Relaxed surfaces of TiSnO3 (R-3)

Miller indices refer to the conventional cell with roughly a = 5.1 Å, c = 23.1 Å. A slab's termination, or an adsorbate's site, needn't be the most stable one. Unless it was free, the lattice is the bulk crystal's, which may come from another functional.

A (0001) slab (6 O, 2 Sn and 2 Ti atoms), relaxed in r2SCAN:
10
Lattice="5.066 0 0 -2.533 4.3873 0 0 0 19.1059" pbc="T T F"
Sn 0 0 7.351
O -0.898 1.558 8.485
O 1.633 2.831 8.485
O -0.735 4.386 8.485
Ti 2.533 1.462 9.491
Ti 0 2.925 9.614
O 3.268 0.001 10.621
O 0.9 1.556 10.621
O 3.431 2.83 10.621
Sn 0 0 11.755

A (0001) slab with OH added as an adsorbate (1 H, 7 O, 2 Sn and 2 Ti atoms, net moment 0.1 μB), relaxed in r2SCAN with the first 5 atoms held:
12
Lattice="5.066 0 0 -2.533 4.3873 0 0 0 19.1059" pbc="T T F"
Sn 0 0 6.101
O -0.898 1.558 7.235
O 1.633 2.831 7.235
O -0.735 4.386 7.235
Ti 2.533 1.462 8.241
Ti -0.002 2.921 8.317
O 3.219 0.003 9.439
O 0.928 1.598 9.433
O 3.455 2.783 9.435
Sn 5.052 0 10.29
O 4.747 0.022 12.248
H -2.024 4.382 12.742

A (0001) slab with OH added as an adsorbate (1 H, 7 O, 2 Sn and 2 Ti atoms, net moment 1 μB), relaxed in HSE06+D4 with the first 5 atoms held:
12
Lattice="5.066 0 0 -2.533 4.3873 0 0 0 19.1059" pbc="T T F"
Sn 0 0 6.101
O -0.898 1.558 7.235
O 1.633 2.831 7.235
O -0.735 4.386 7.235
Ti 2.533 1.462 8.241
Ti -0.06 2.914 8.326
O 0.9 1.58 9.448
O 3.204 0.063 9.489
O 3.357 2.841 9.469
Sn 5.018 0.038 10.199
O 4.883 0.117 12.133
H 0.674 0.184 12.562

A (0001) slab (6 O, 2 Sn and 2 Ti atoms), relaxed in HSE06+D4 with the first 5 atoms held:
10
Lattice="5.066 0 0 -2.533 4.3873 0 0 0 19.1059" pbc="T T F"
Sn 0 0 6.101
O -0.898 1.558 7.235
O 1.633 2.831 7.235
O -0.735 4.386 7.235
Ti 2.533 1.462 8.241
Ti 0 2.925 8.331
O 3.256 0.002 9.343
O 0.907 1.566 9.343
O 3.436 2.819 9.343
Sn 0 0 10.465

A (0001) slab with OH added as an adsorbate (1 H, 7 O, 2 Sn and 2 Ti atoms, net moment 1 μB), relaxed in HSE06+D4 with the first 5 atoms held:
12
Lattice="5.066 0 0 -2.533 4.3873 0 0 0 19.1059" pbc="T T F"
Sn 0 0 6.101
O -0.898 1.558 7.235
O 1.633 2.831 7.235
O -0.735 4.386 7.235
Ti 2.533 1.462 8.241
Ti -0.022 2.923 8.33
O 3.439 2.805 9.315
O 3.266 0.001 9.354
O 0.896 1.557 9.352
Sn 5.015 0.075 10.435
O 4.235 1.206 11.924
H -0.372 1.021 12.748
